Relaxed point defects in ZrSnO4 (P2/c)

Each is one defect in a periodic cell, named by the atoms that it adds and removes. Nearby atoms may have rearranged, and its site needn't be the most stable one. Unless it was free, the lattice is the bulk crystal's, which may come from another functional.

Sn in place of one O atom (O63Sn17Zr16, charge +6), loosely relaxed in r2SCAN:
96
Lattice="9.75 -5.7331 -0.1012 -9.75 -5.7331 0.1012 0.2043 -5.7331 -10.489" pbc="T T T"
O -6.002 -9.405 -10.083
O -1.206 -9.102 -10.102
O -0.947 -6.357 -10.079
O -1.173 -14.977 -9.991
O -5.719 -12.154 -10.022
O 3.894 -12.185 -9.99
O -0.926 -12.054 -10.017
O 3.694 -9.399 -10.017
Zr 2.612 -13.863 -9.154
Sn 2.578 -10.896 -9.171
Sn 5.344 -10.463 -9.218
Zr 2.582 -7.451 -9.241
Sn 0.104 -16.299 -9.122
Zr -2.29 -13.338 -9.14
Sn -4.623 -10.556 -9.133
Sn -0.199 -10.39 -9.082
Zr -2.326 -7.551 -9.136
O 1.328 -12.202 -8.27
O 1.503 -9.396 -8.281
O -3.352 -9.244 -8.259
O 6.12 -12.059 -8.212
O 6.365 -9.137 -8.241
O 1.224 -6.428 -8.198
O 1.452 -15.134 -8.125
O -3.516 -12.027 -8.133
O 3.89 -10.777 -7.611
O 3.734 -7.928 -7.462
O -1.181 -13.83 -7.444
O -5.788 -10.863 -7.44
O -1.157 -8.065 -7.441
O -1.012 -5.196 -7.44
O -0.821 -10.888 -7.26
O -6.052 -8.057 -7.31
Sn 0.1 -12.647 -6.593
Sn 5.087 -6.631 -6.56
Zr 7.446 -9.677 -6.521
Zr -2.357 -9.581 -6.475
Sn -4.811 -6.724 -6.462
Sn 0.07 -6.738 -6.503
Zr 2.829 -9.313 -6.425
Zr -7.097 -9.782 -6.272
O 1.516 -13.673 -5.671
O 5.98 -10.854 -5.677
O 1.428 -8.045 -5.658
O 6.354 -7.953 -5.721
O -3.46 -7.98 -5.609
O 1.198 -5.214 -5.503
O -3.583 -10.884 -5.449
O 3.631 -11.799 -5.04
O 3.779 -6.158 -4.991
O -0.767 -12.011 -4.846
O -1.224 -9.151 -4.773
O -1.072 -6.288 -4.835
O -1.212 -3.392 -4.778
O 3.734 -9.003 -4.731
O -6.066 -9.099 -4.633
Sn 4.95 -10.442 -3.952
Zr 7.4 -7.465 -3.996
Zr -2.387 -7.545 -3.857
Zr 2.481 -7.367 -3.876
Sn -0.008 -4.738 -3.878
Sn -4.785 -10.466 -3.809
Sn -0.077 -10.407 -3.756
Zr -7.233 -7.438 -3.833
O 1.35 -9.142 -3.164
O 6.27 -9.144 -3.163
O 1.302 -3.351 -3.125
O -3.494 -9.181 -2.971
O 5.954 -6.364 -3.036
O -3.781 -6.332 -2.984
O 1.209 -11.88 -2.916
O 1.164 -6.193 -2.843
O 3.754 -5.17 -2.26
O -1.174 -10.948 -2.189
O 3.477 -7.987 -2.191
O -5.944 -5.167 -2.208
O -1.088 -5.144 -2.161
O -1.29 -2.253 -2.18
O -6.194 -7.991 -2.09
O -1.284 -8.016 -2.128
Zr 2.374 -9.729 -1.456
Zr 2.387 -3.818 -1.537
Sn 4.828 -6.752 -1.344
Sn -4.83 -6.716 -1.258
Zr -2.49 -3.855 -1.342
Sn -0.011 -0.998 -1.262
Zr -2.436 -9.611 -1.249
Sn -0.009 -6.72 -1.227
O 6.109 -8.016 -0.459
O 5.975 -5.221 -0.451
O 1.297 -8.038 -0.406
O 1.347 -2.27 -0.426
O 1.095 -10.907 -0.304
O -3.615 -8.064 -0.338
O -3.727 -5.189 -0.34
O 1.066 -5.04 -0.231

Sn in place of one O atom (O63Sn17Zr16, charge -2), loosely relaxed in r2SCAN:
96
Lattice="9.75 -5.7331 -0.1012 -9.75 -5.7331 0.1012 0.2043 -5.7331 -10.489" pbc="T T T"
O 3.778 -11.907 -10.35
O -1.254 -14.849 -10.255
O -0.911 -6.4 -10.3
O -0.988 -12.033 -10.071
O -5.781 -12.008 -10.037
O 3.727 -9.187 -10.037
O -1.157 -9.149 -10.023
O -6.004 -9.135 -9.938
Sn 0.103 -16.281 -9.505
Zr -2.361 -13.361 -9.266
Sn 4.975 -10.535 -9.226
Sn 0.147 -10.433 -9.17
Zr 2.608 -7.541 -9.221
Zr 2.745 -13.186 -9.061
Sn -4.67 -10.44 -9.127
Zr -2.23 -7.452 -9.026
O 5.744 -12.312 -8.461
O 1.364 -11.917 -8.427
O 6.268 -9.303 -8.374
O -3.599 -12.063 -8.261
O 1.498 -9.175 -8.31
O 1.256 -6.388 -8.262
O -3.334 -9.204 -8.236
O -1.62 -5.725 -7.775
O -1.365 -13.942 -7.626
O -5.789 -10.895 -7.48
O -0.948 -10.868 -7.481
O 3.806 -10.943 -7.543
O 3.713 -7.986 -7.472
Sn 0.605 -14.848 -7.385
O -1.048 -8.125 -7.429
O -6.098 -8.101 -7.203
Zr 7.513 -9.829 -6.723
Sn 5.088 -6.748 -6.673
Zr 2.555 -9.564 -6.581
Sn 0.087 -6.604 -6.615
Sn 0.185 -12.337 -6.467
Zr -2.229 -9.596 -6.508
Sn -4.801 -6.725 -6.454
Zr -6.809 -9.889 -6.01
O 6.343 -8.041 -5.795
O 6.021 -10.854 -5.696
O 1.383 -7.968 -5.724
O -3.361 -7.915 -5.673
O -3.604 -10.883 -5.633
O 1.207 -10.731 -5.573
O -8.028 -8.407 -5.181
O 1.489 -5.453 -5.205
O 3.908 -6.171 -5.039
O 3.633 -9.068 -4.854
O -1.036 -6.193 -4.922
O -1.114 -11.9 -4.769
O -1.203 -9.089 -4.772
O -5.949 -6.243 -4.803
O -1.214 -3.483 -4.796
O -5.725 -9.078 -4.548
Zr 7.434 -7.619 -4.107
Zr 2.411 -7.366 -4.057
Sn 4.897 -10.41 -3.997
Sn -4.592 -10.553 -3.854
Sn 0.068 -10.396 -3.886
Zr -2.34 -7.451 -3.894
Sn 0.105 -4.718 -3.837
Zr -7.126 -7.566 -3.719
O 1.141 -12.067 -3.113
O -3.398 -9.151 -3.093
O 6.225 -9.177 -3.107
O 1.376 -9.091 -3.067
O -3.799 -6.311 -2.993
O 6.136 -6.348 -3.023
O 1.397 -3.487 -2.886
O 1.126 -6.334 -2.839
O 3.873 -5.157 -2.379
O 3.575 -7.922 -2.297
O -1.156 -5.161 -2.254
O -1.02 -10.827 -2.212
O -1.295 -7.953 -2.19
O -5.989 -5.086 -2.196
O -1.255 -2.307 -2.25
O -6.147 -8.036 -1.98
Zr -2.481 -9.668 -1.357
Sn 4.909 -6.725 -1.376
Sn 0.084 -1.056 -1.434
Zr 2.458 -9.477 -1.341
Sn -4.895 -6.636 -1.258
Zr 2.52 -4.026 -1.261
Zr -2.413 -3.831 -1.258
Sn -0.025 -6.722 -1.207
O 1.189 -10.924 -0.593
O -3.656 -8.008 -0.484
O 6.21 -7.955 -0.465
O 5.948 -5.151 -0.426
O -3.787 -5.087 -0.358
O 0.974 -5.045 -0.423
O 1.355 -2.273 -0.441
O 1.329 -7.973 -0.304

Sn in place of one O atom (O63Sn17Zr16, charge -4), loosely relaxed in r2SCAN:
96
Lattice="9.75 -5.7331 -0.1012 -9.75 -5.7331 0.1012 0.2043 -5.7331 -10.489" pbc="T T T"
O 3.805 -11.932 -10.306
O -0.915 -6.418 -10.341
O -1.28 -14.887 -10.241
O -0.913 -12.091 -10.006
O -5.765 -11.991 -10.037
O -1.153 -9.161 -10.031
O 3.758 -9.156 -9.985
O -6.013 -9.136 -9.93
Sn 0.076 -16.313 -9.501
Zr -2.37 -13.334 -9.281
Sn 4.979 -10.551 -9.214
Sn 0.153 -10.439 -9.17
Zr 2.622 -7.512 -9.205
Sn -4.673 -10.423 -9.126
Zr 2.716 -13.2 -9.044
Zr -2.221 -7.45 -9.037
O 5.803 -12.281 -8.413
O 1.387 -11.892 -8.387
O 6.231 -9.257 -8.407
O -3.617 -12.045 -8.26
O 1.497 -9.176 -8.316
O 1.216 -6.407 -8.287
O -3.347 -9.195 -8.233
O -1.541 -5.723 -7.826
O -1.377 -13.922 -7.662
O -5.817 -10.879 -7.485
O -0.949 -10.868 -7.473
O 3.817 -10.945 -7.541
O -1.062 -8.155 -7.456
Sn 0.6 -14.869 -7.41
O 3.65 -7.955 -7.429
O -6.096 -8.095 -7.202
Zr 7.456 -9.811 -6.777
Sn 5.031 -6.698 -6.676
Zr 2.536 -9.598 -6.586
Sn 0.099 -6.667 -6.61
Sn 0.151 -12.347 -6.453
Zr -2.242 -9.59 -6.498
Sn -4.798 -6.736 -6.441
Zr -6.85 -9.901 -5.98
O 6.207 -8.011 -5.818
O 5.99 -10.84 -5.728
O 1.3 -8.111 -5.708
O -3.381 -7.942 -5.658
O -3.609 -10.873 -5.627
O 1.214 -10.79 -5.573
O 1.593 -5.663 -5.438
O 8.299 -9.075 -5.11
O -8.038 -8.45 -5.115
O -1.13 -6.288 -5.051
O 3.953 -6.166 -4.958
O 3.607 -9.09 -4.862
O -1.122 -11.899 -4.777
O -1.211 -9.121 -4.773
O -5.948 -6.235 -4.808
O -5.727 -9.083 -4.537
Zr 7.361 -7.604 -4.166
Zr 2.378 -7.378 -4.098
Sn 4.894 -10.404 -4.015
Sn 0.074 -10.41 -3.896
Zr -2.294 -7.434 -3.886
Sn 0.125 -4.527 -3.872
Sn -4.587 -10.538 -3.83
Zr -7.084 -7.575 -3.664
O 1.166 -12.045 -3.111
O 6.208 -9.162 -3.118
O -3.385 -9.141 -3.089
O 1.385 -9.126 -3.074
O -3.793 -6.293 -3.031
O 6.15 -6.308 -2.977
O 1.205 -6.401 -2.82
O 1.567 -3.287 -2.722
O 3.59 -7.924 -2.297
O 3.91 -5.118 -2.32
O -1.227 -2.331 -2.314
O -1.013 -10.852 -2.225
O -1.245 -8.015 -2.198
O -5.966 -5.061 -2.188
O -1.301 -5.297 -2.075
O -6.032 -7.997 -1.95
Sn 0.105 -1.075 -1.454
Zr -2.469 -9.694 -1.369
Zr 2.455 -9.461 -1.35
Sn 4.903 -6.722 -1.365
Sn -4.837 -6.587 -1.259
Zr -2.392 -3.823 -1.291
Sn -0.013 -6.708 -1.231
Zr 2.565 -3.987 -1.218
O 1.183 -10.913 -0.593
O -3.605 -7.983 -0.518
O 6.197 -7.948 -0.442
O 5.957 -5.152 -0.401
O 0.996 -5.039 -0.416
O 1.353 -2.241 -0.381
O 1.33 -7.97 -0.303
O -3.766 -5.07 -0.331

Sn in place of one O atom (O63Sn17Zr16, charge +3, atomic moments summing to 0.8 μB), loosely relaxed in r2SCAN:
96
Lattice="9.75 -5.7331 -0.1012 -9.75 -5.7331 0.1012 0.2043 -5.7331 -10.489" pbc="T T T"
O 3.959 -11.852 -10.38
O -0.927 -6.538 -10.187
O -5.818 -11.996 -10.065
O 3.807 -9.162 -10.114
O -1.22 -14.894 -10.045
O -0.73 -12.312 -9.959
O -1.196 -9.33 -10.04
O -6.014 -9.094 -9.855
Zr -2.521 -13.218 -9.267
Sn 5.127 -10.453 -9.289
Sn 0.186 -10.483 -9.162
Zr 2.66 -7.621 -9.221
Sn 0.118 -5.184 -9.165
Zr 3.054 -13.008 -9.051
Sn -4.731 -10.485 -9.085
Zr -2.307 -7.691 -9.133
Sn 0.449 -14.053 -9.013
O 6.025 -12.154 -8.394
O 6.382 -9.167 -8.384
O 1.537 -9.27 -8.306
O 1.283 -12.118 -8.224
O -3.401 -9.247 -8.215
O 1.267 -6.521 -8.156
O -3.679 -12.054 -8.135
O 3.819 -11.055 -7.714
O -1.055 -13.696 -7.534
O -0.927 -10.868 -7.467
O 3.74 -8.065 -7.465
O -5.929 -10.892 -7.449
O -1.176 -8.056 -7.422
O -1.092 -5.312 -7.433
O -5.983 -8.053 -7.259
Zr 2.608 -9.644 -6.577
Zr 7.472 -9.629 -6.638
Sn 4.964 -6.726 -6.564
Zr -2.282 -9.644 -6.473
Sn 0.102 -6.798 -6.462
Sn -4.68 -6.696 -6.464
Sn 0.124 -12.345 -6.439
Zr -7.115 -9.654 -6.346
O 6.372 -7.967 -5.788
O 1.441 -13.734 -5.746
O 6.063 -10.809 -5.732
O 1.172 -5.121 -5.673
O -3.701 -10.852 -5.6
O 1.246 -10.842 -5.574
O -3.385 -7.971 -5.617
O 1.46 -8.047 -5.646
O 3.839 -6.302 -4.911
O -1.038 -11.993 -4.832
O -1.198 -9.17 -4.765
O 3.673 -9.189 -4.843
O -5.872 -6.308 -4.82
O -0.988 -6.332 -4.792
O -1.192 -3.456 -4.841
O -6.089 -9.207 -4.726
Sn 4.948 -10.48 -3.98
Zr 7.413 -7.588 -4.024
Sn -4.749 -10.488 -3.889
Sn 0.103 -10.435 -3.88
Zr 2.55 -7.588 -3.921
Zr -7.236 -7.549 -3.855
Zr -2.353 -7.541 -3.854
Sn 0.096 -4.739 -3.935
O 1.155 -12.077 -3.063
O 6.257 -9.193 -3.149
O 6.089 -6.324 -3.096
O 1.407 -3.464 -3.076
O -3.458 -9.19 -3.036
O 1.4 -9.181 -2.963
O 1.219 -6.286 -3.004
O -3.716 -6.282 -2.935
O 3.881 -5.109 -2.341
O -1.034 -10.896 -2.224
O 3.598 -7.982 -2.174
O -5.92 -5.071 -2.15
O -1.061 -5.147 -2.236
O -1.279 -2.324 -2.194
O -6.178 -7.974 -2.14
O -1.249 -7.978 -2.137
Sn 0.072 -6.656 -1.354
Sn 4.978 -6.695 -1.432
Sn 0.066 -1.059 -1.385
Zr -2.377 -9.645 -1.33
Sn -4.903 -6.676 -1.279
Zr -2.452 -3.931 -1.315
Zr 2.509 -3.944 -1.346
Zr 2.481 -9.618 -1.246
O 6.165 -8.059 -0.509
O -3.637 -8.024 -0.459
O 1.131 -10.953 -0.437
O 6.082 -5.162 -0.445
O 1.079 -5.101 -0.377
O 1.363 -2.302 -0.445
O 1.35 -7.906 -0.312
O -3.678 -5.269 -0.212

Sn in place of one O atom (O63Sn17Zr16, charge +5, atomic moments summing to 0.7 μB), loosely relaxed in r2SCAN:
96
Lattice="9.75 -5.7331 -0.1012 -9.75 -5.7331 0.1012 0.2043 -5.7331 -10.489" pbc="T T T"
O 3.995 -11.849 -10.369
O -0.97 -6.588 -10.221
O -5.827 -11.993 -10.073
O -1.222 -9.348 -10.058
O 3.804 -9.158 -10.114
O -1.148 -15.054 -9.99
O -0.794 -12.32 -9.998
O -6.052 -9.107 -9.844
Sn 5.132 -10.443 -9.287
Zr -2.626 -13.179 -9.242
Sn 0.179 -10.442 -9.173
Zr 2.667 -7.615 -9.214
Sn 0.025 -5.215 -9.224
Sn 0.284 -13.887 -9.127
Zr 3.112 -13.01 -9.105
Sn -4.748 -10.483 -9.081
Zr -2.348 -7.725 -9.144
O 6.038 -12.142 -8.38
O 6.377 -9.147 -8.384
O 1.293 -12.291 -8.263
O 1.543 -9.279 -8.296
O -3.412 -9.257 -8.202
O 1.263 -6.429 -8.198
O -3.692 -12.021 -8.102
O 3.803 -11.076 -7.728
O -1.056 -13.684 -7.559
O -0.872 -10.876 -7.469
O 3.742 -8.059 -7.459
O -0.998 -5.199 -7.484
O -5.93 -10.9 -7.442
O -1.177 -8.023 -7.44
O -6.009 -8.081 -7.283
Zr 2.63 -9.646 -6.564
Zr 7.447 -9.624 -6.617
Zr -2.267 -9.642 -6.467
Sn 0.128 -6.785 -6.487
Sn -4.69 -6.716 -6.467
Sn 4.959 -6.722 -6.539
Sn 0.149 -12.371 -6.422
Zr -7.039 -9.701 -6.238
O 1.472 -13.77 -5.757
O 6.383 -7.966 -5.801
O 6.06 -10.818 -5.742
O 1.469 -8.045 -5.656
O 1.196 -5.136 -5.661
O -3.684 -10.852 -5.585
O 1.278 -10.873 -5.565
O -3.376 -7.974 -5.614
O 3.819 -6.257 -4.911
O -1.182 -3.435 -4.862
O -1.01 -12.001 -4.823
O -1.184 -9.161 -4.764
O 3.681 -9.174 -4.83
O -5.867 -6.303 -4.824
O -0.997 -6.301 -4.843
O -6.039 -9.173 -4.664
Sn 4.955 -10.484 -3.986
Zr 7.42 -7.587 -4.02
Sn 0.098 -4.718 -3.953
Sn -4.726 -10.49 -3.867
Sn 0.11 -10.431 -3.882
Zr 2.549 -7.585 -3.923
Zr -2.329 -7.521 -3.867
Zr -7.236 -7.521 -3.843
O 6.25 -9.186 -3.163
O 6.103 -6.317 -3.083
O 1.401 -3.442 -3.078
O 1.193 -12.03 -3.002
O -3.439 -9.18 -3.038
O 1.226 -6.27 -3.012
O 1.388 -9.164 -2.949
O -3.701 -6.277 -2.923
O -1.072 -5.153 -2.271
O 3.892 -5.107 -2.319
O -1.032 -10.915 -2.228
O -1.287 -2.35 -2.201
O -6.181 -7.971 -2.133
O -1.24 -7.992 -2.11
O 3.56 -7.978 -2.138
O -5.908 -5.072 -2.145
Zr -2.398 -9.675 -1.377
Sn 4.984 -6.706 -1.439
Sn 0.071 -6.63 -1.394
Zr 2.509 -3.93 -1.354
Sn 0.051 -1.086 -1.392
Zr 2.488 -9.643 -1.271
Sn -4.893 -6.69 -1.278
Zr -2.478 -3.958 -1.334
O -3.62 -8.06 -0.451
O 6.126 -8.1 -0.515
O 6.101 -5.17 -0.435
O 1.072 -5.117 -0.364
O 1.356 -2.292 -0.432
O 1.063 -10.884 -0.349
O 1.349 -7.9 -0.238
O -3.665 -5.32 -0.177

Sn in place of one O atom (O63Sn17Zr16, charge -1, atomic moments summing to 0.7 μB), loosely relaxed in r2SCAN:
96
Lattice="9.75 -5.7331 -0.1012 -9.75 -5.7331 0.1012 0.2043 -5.7331 -10.489" pbc="T T T"
O 3.893 -11.89 -10.384
O -1.309 -14.924 -10.178
O -0.955 -6.474 -10.228
O -0.924 -12.081 -10.091
O -1.175 -9.229 -10.051
O 3.71 -9.191 -10.053
O -5.819 -12.012 -10.041
O -6.007 -9.136 -9.901
Sn 0.023 -16.418 -9.36
Zr -2.357 -13.334 -9.272
Sn 5.026 -10.502 -9.278
Sn 0.167 -10.466 -9.186
Zr 2.579 -7.555 -9.214
Zr 2.865 -13.06 -9.083
Sn -4.709 -10.479 -9.107
Zr -2.291 -7.616 -9.111
O 5.995 -12.159 -8.384
O 1.464 -11.821 -8.409
O 6.234 -9.234 -8.375
O 1.46 -9.162 -8.287
O -3.635 -12.084 -8.228
O -3.379 -9.23 -8.24
O 1.205 -6.431 -8.234
Sn 0.755 -14.497 -7.818
O -1.316 -13.984 -7.654
O 3.862 -10.969 -7.604
O -5.867 -10.9 -7.479
O -0.962 -10.823 -7.494
O 3.684 -8.012 -7.465
O -1.161 -8.062 -7.434
O -1.229 -5.403 -7.448
O -6.001 -8.065 -7.256
Zr 7.377 -9.708 -6.698
Zr 2.563 -9.625 -6.611
Sn 5.003 -6.723 -6.648
Zr -2.263 -9.617 -6.483
Sn -4.744 -6.704 -6.458
Sn 0.098 -6.731 -6.534
Sn 0.14 -12.295 -6.374
Zr -6.916 -9.786 -6.083
O 6.313 -7.984 -5.773
O 6.028 -10.853 -5.659
O 1.435 -7.993 -5.671
O -3.676 -10.864 -5.64
O -3.371 -7.933 -5.646
O 1.211 -10.723 -5.523
O 1.244 -5.23 -5.538
O -8.051 -8.22 -5.278
O 3.804 -6.182 -5.011
O 3.654 -9.128 -4.863
O -1.203 -3.481 -4.874
O -1.206 -9.123 -4.771
O -0.988 -6.318 -4.819
O -5.929 -6.241 -4.823
O -1.135 -11.89 -4.74
O -5.825 -9.087 -4.558
Zr 7.429 -7.629 -4.07
Sn 4.892 -10.45 -3.961
Zr 2.503 -7.519 -3.972
Sn -4.663 -10.536 -3.87
Zr -2.354 -7.486 -3.868
Sn 0.093 -4.739 -3.898
Sn 0.062 -10.394 -3.838
Zr -7.143 -7.525 -3.739
O 1.118 -12.069 -3.072
O -3.428 -9.174 -3.088
O 6.246 -9.207 -3.126
O 6.099 -6.366 -3.084
O 1.385 -9.129 -3.001
O 1.399 -3.499 -2.975
O -3.781 -6.307 -2.947
O 1.183 -6.321 -2.949
O 3.872 -5.167 -2.367
O 3.628 -8.002 -2.266
O -1.117 -5.179 -2.273
O -1.042 -10.865 -2.181
O -1.265 -7.981 -2.172
O -6.005 -5.115 -2.179
O -1.273 -2.327 -2.225
O -6.156 -8.036 -1.998
Sn 4.942 -6.733 -1.418
Sn 0.058 -1.062 -1.398
Zr -2.463 -9.654 -1.346
Sn 0.04 -6.72 -1.269
Zr 2.512 -3.996 -1.312
Zr -2.422 -3.925 -1.294
Zr 2.437 -9.543 -1.244
Sn -4.912 -6.658 -1.242
O 1.139 -10.954 -0.501
O -3.655 -8.013 -0.472
O 6.187 -8.023 -0.5
O 5.99 -5.175 -0.459
O 1.006 -5.054 -0.451
O 1.409 -7.916 -0.363
O 1.33 -2.296 -0.442
O -3.786 -5.13 -0.32

Sn in place of one O atom (O63Sn17Zr16, charge -3, atomic moments summing to 0.8 μB), loosely relaxed in r2SCAN:
96
Lattice="9.75 -5.7331 -0.1012 -9.75 -5.7331 0.1012 0.2043 -5.7331 -10.489" pbc="T T T"
O 3.74 -11.852 -10.435
O -0.938 -6.404 -10.351
O -1.249 -14.859 -10.244
O 3.741 -9.211 -10.072
O -5.775 -12.007 -10.043
O -0.985 -12.039 -10.026
O -1.169 -9.144 -10.014
O -6.008 -9.128 -9.931
Sn 0.097 -16.34 -9.522
Zr -2.375 -13.372 -9.267
Sn 4.974 -10.542 -9.229
Zr 2.628 -7.574 -9.246
Zr 2.822 -13.136 -9.07
Sn -4.693 -10.447 -9.123
Sn 0.147 -10.417 -9.148
Zr -2.301 -7.416 -9.055
O 5.547 -12.418 -8.542
O 1.265 -6.393 -8.474
O 1.372 -11.937 -8.431
O 6.177 -9.223 -8.372
O -3.588 -12.047 -8.266
O -3.369 -9.203 -8.251
O 1.497 -9.173 -8.282
O -1.935 -5.627 -7.973
O -1.352 -13.987 -7.644
O -5.795 -10.893 -7.456
O 3.787 -10.932 -7.547
O -0.928 -10.848 -7.456
O -1.122 -8.074 -7.489
O 3.718 -7.976 -7.474
Sn 0.632 -14.864 -7.447
O -6.146 -8.097 -7.172
Zr 7.457 -9.848 -6.777
Sn 5.105 -6.75 -6.685
Sn 0.108 -6.565 -6.635
Sn 0.214 -12.327 -6.456
Zr -2.236 -9.556 -6.542
Zr 2.579 -9.526 -6.547
Sn -4.832 -6.73 -6.452
Zr -6.827 -9.895 -5.962
O 6.366 -8.05 -5.822
O -3.565 -10.884 -5.65
O 5.994 -10.857 -5.719
O -3.366 -7.898 -5.686
O 1.447 -7.945 -5.688
O 1.222 -10.724 -5.573
O -8.025 -8.371 -5.166
O 3.967 -6.207 -5.045
O 1.629 -5.376 -4.985
O -1.071 -11.942 -4.754
O -1.203 -9.111 -4.788
O 3.665 -9.066 -4.833
O -5.953 -6.239 -4.79
O -1.183 -3.515 -4.843
O -1.029 -6.215 -4.68
O -5.697 -9.071 -4.548
Zr 7.46 -7.658 -4.126
Sn 4.904 -10.421 -3.987
Zr 2.425 -7.313 -4.026
Sn -4.563 -10.568 -3.882
Sn 0.081 -10.397 -3.892
Zr -2.339 -7.485 -3.881
Sn 0.098 -4.726 -3.775
Zr -7.111 -7.571 -3.694
O 1.166 -12.052 -3.104
O -3.395 -9.186 -3.069
O 6.254 -9.2 -3.126
O 1.373 -9.077 -3.065
O 6.157 -6.371 -3.046
O -3.797 -6.316 -2.987
O 1.385 -3.46 -2.857
O 1.168 -6.316 -2.733
O 3.885 -5.172 -2.428
O 3.592 -7.936 -2.293
O -1.245 -2.317 -2.262
O -1.016 -10.834 -2.233
O -1.295 -7.958 -2.156
O -5.985 -5.088 -2.183
O -1.119 -5.124 -2.146
O -6.124 -8.061 -1.97
Sn 4.914 -6.713 -1.408
Sn 0.099 -1.074 -1.444
Zr -2.459 -9.695 -1.348
Zr 2.454 -9.466 -1.344
Sn -4.89 -6.644 -1.258
Zr 2.517 -4.08 -1.27
Sn -0.027 -6.73 -1.162
Zr -2.419 -3.829 -1.239
O 1.163 -10.896 -0.622
O -3.647 -8.016 -0.488
O 6.187 -7.957 -0.494
O 1.369 -2.29 -0.463
O 5.952 -5.167 -0.421
O -3.789 -5.092 -0.351
O 0.971 -5.037 -0.376
O 1.345 -7.971 -0.278
